Relaxed crystal structures

Ta4C3 (R3m), relaxed in r2SCAN+rVV10:
{"group": "R3m", "cell": {"a": 3.112, "c": 30.584}, "sites": [["Ta", "3a", 0, 0, 0], ["Ta", "3a", 0, 0, 0.1636], ["Ta", "3a", 0, 0, 0.4145], ["Ta", "3a", 0, 0, 0.5846], ["C", "3a", 0, 0, 0.2925], ["C", "3a", 0, 0, 0.7859], ["C", "3a", 0, 0, 0.8749]]}

UWC2 (Pnma), relaxed in r2SCAN+rVV10:
{"group": "Pnma", "cell": {"a": 5.678, "b": 3.242, "c": 10.947}, "sites": [["U", "4c", 0.0797, 0.25, 0.1414], ["W", "4c", 0.4214, 0.25, 0.8971], ["C", "4c", 0.1659, 0.25, 0.7547], ["C", "4c", 0.2462, 0.25, 0.4913]]}

Er2Mo2C3 (C2/m), relaxed in r2SCAN+rVV10:
{"group": "C2/m", "cell": {"a": 11.572, "b": 3.303, "c": 5.646, "beta": 111.78}, "sites": [["Er", "4i", 0.3896, 0, 0.1747], ["Mo", "4i", 0.1561, 0, 0.327], ["C", "2a", 0, 0, 0], ["C", "4i", 0.2482, 0, 0.7358]]}

Hf3Al3C5 (P63/mmc), relaxed in r2SCAN+rVV10:
{"group": "P6_3/mmc", "cell": {"a": 3.313, "c": 27.34}, "sites": [["Hf", "2a", 0, 0, 0], ["Hf", "4f", "1/3", "2/3", 0.5944], ["Al", "2b", 0, 0, 0.25], ["Al", "4f", "1/3", "2/3", 0.1765], ["C", "2c", "1/3", "2/3", 0.25], ["C", "4e", 0, 0, 0.1509], ["C", "4f", "1/3", "2/3", 0.0496]]}

Lu2FeC4 (Ibam), relaxed in r2SCAN+rVV10:
{"group": "Ibam", "cell": {"a": 7.395, "b": 9.214, "c": 4.893}, "sites": [["Lu", "8j", 0.1532, 0.3547, 0], ["Fe", "4a", 0, 0, 0.25], ["C", "8j", 0.1582, 0.6307, 0], ["C", "8j", 0.1683, 0.0781, 0]]}

SmCoC2 (Cc), relaxed in r2SCAN+rVV10:
{"group": "Cc", "cell": {"a": 5.257, "b": 5.263, "c": 7.311, "beta": 101.38}, "sites": [["Sm", "4a", 0, 0.0711, 0], ["Co", "4a", 0.0562, 0.4304, 0.6953], ["C", "4a", 0.3276, 0.1819, 0.7736], ["C", "4a", 0.4829, 0.0749, 0.9284]]}
